Relaxed structures: VSn2

The outermost plane of Sn on both faces of a (0001) film of VSn2 was replaced by Al, Ge or Pb. The film has 9 atoms in its cell. They relaxed, at the in-plane lattice that an earlier step gave it.

A (0001) film of VSn2, about 7 Å thick, spin-polarized, relaxed in PBEsol:
9
Lattice="5.2161 0 0 -2.608 4.5172 0 0 0 17.8584" pbc="T T F"
Sn 1.368 0.731 6.346
Sn 1.24 3.786 6.346
V -1.304 2.259 6.665
V 2.608 0 8.929
Sn 0 1.498 8.929
Sn 2.608 3.019 8.929
V 1.304 2.259 11.193
Sn 3.848 0.731 11.512
Sn -1.24 3.786 11.512

A (0001) film of VSn2, about 7 Å thick, spin-polarized, relaxed in r2SCAN (doubtful):
9
Lattice="5.2161 0 0 -2.608 4.5172 0 0 0 17.8584" pbc="T T F"
Sn 1.356 0.744 6.212
Sn 1.252 3.773 6.212
V -1.304 2.259 6.609
V 2.608 0 8.929
Sn 0 1.477 8.929
Sn 2.608 3.041 8.929
V 1.304 2.259 11.249
Sn 3.86 0.744 11.646
Sn -1.252 3.773 11.646

A (0001) film of VSn2, about 7 Å thick, with Al for the outermost Sn, spin-polarized, relaxed in PBEsol (doubtful):
9
Lattice="5.2161 0 0 -2.608 4.5172 0 0 0 18.1651" pbc="T T F"
Al 1.289 0.761 6.744
Al 1.319 3.756 6.744
V -1.304 2.259 6.834
V 2.608 0 9.083
Sn 0 1.486 9.083
Sn 2.608 3.031 9.083
V 1.304 2.259 11.331
Al 3.927 0.761 11.421
Al -1.319 3.756 11.421

A (0001) film of VSn2, about 7 Å thick, with Al for the outermost Sn, spin-polarized, relaxed in r2SCAN (doubtful):
9
Lattice="5.2161 0 0 -2.608 4.5172 0 0 0 18.1651" pbc="T T F"
Al 1.288 0.755 6.598
Al 1.32 3.762 6.598
V -1.304 2.259 6.757
V 2.608 0 9.083
Sn 0 1.486 9.083
Sn 2.608 3.031 9.083
V 1.304 2.259 11.408
Al 3.928 0.755 11.567
Al -1.32 3.762 11.567

A (0001) film of VSn2, about 7 Å thick, with Ge for the outermost Sn, spin-polarized, relaxed in PBEsol:
9
Lattice="5.2161 0 0 -2.608 4.5172 0 0 0 18.1651" pbc="T T F"
Ge 1.488 0.679 6.754
V -1.304 2.259 6.843
Ge 1.12 3.838 6.754
V 2.608 0 9.083
Sn 0 1.479 9.083
Sn 2.608 3.038 9.083
V 1.304 2.259 11.322
Ge 3.728 0.679 11.411
Ge -1.12 3.838 11.411

A (0001) film of VSn2, about 7 Å thick, with Ge for the outermost Sn, spin-polarized, relaxed in r2SCAN (doubtful):
9
Lattice="5.2161 0 0 -2.608 4.5172 0 0 0 18.1651" pbc="T T F"
Ge 1.519 0.674 6.663
Ge 1.089 3.843 6.663
V -1.304 2.259 6.799
V 2.608 0 9.083
Sn 0 1.463 9.083
Sn 2.608 3.054 9.083
V 1.304 2.259 11.366
Ge 3.698 0.674 11.502
Ge -1.089 3.843 11.502

A (0001) film of VSn2, about 7 Å thick, with Pb for the outermost Sn, spin-polarized, relaxed in PBEsol:
9
Lattice="5.2161 0 0 -2.608 4.5172 0 0 0 18.1651" pbc="T T F"
Pb 1.334 0.745 6.276
Pb 1.274 3.772 6.276
V -1.304 2.259 6.825
V 2.608 0 9.083
Sn 0 1.483 9.083
Sn 2.608 3.034 9.083
V 1.304 2.259 11.34
Pb 3.882 0.745 11.889
Pb -1.274 3.772 11.889

A (0001) film of VSn2, about 7 Å thick, with Pb for the outermost Sn, spin-polarized, relaxed in r2SCAN:
9
Lattice="5.2161 0 0 -2.608 4.5172 0 0 0 18.1651" pbc="T T F"
Pb 1.332 0.748 6.153
Pb 1.276 3.77 6.153
V -1.304 2.259 6.778
V 2.608 0 9.083
Sn 0 1.454 9.083
Sn 2.608 3.064 9.083
V 1.304 2.259 11.387
Pb 3.884 0.748 12.012
Pb -1.276 3.77 12.012
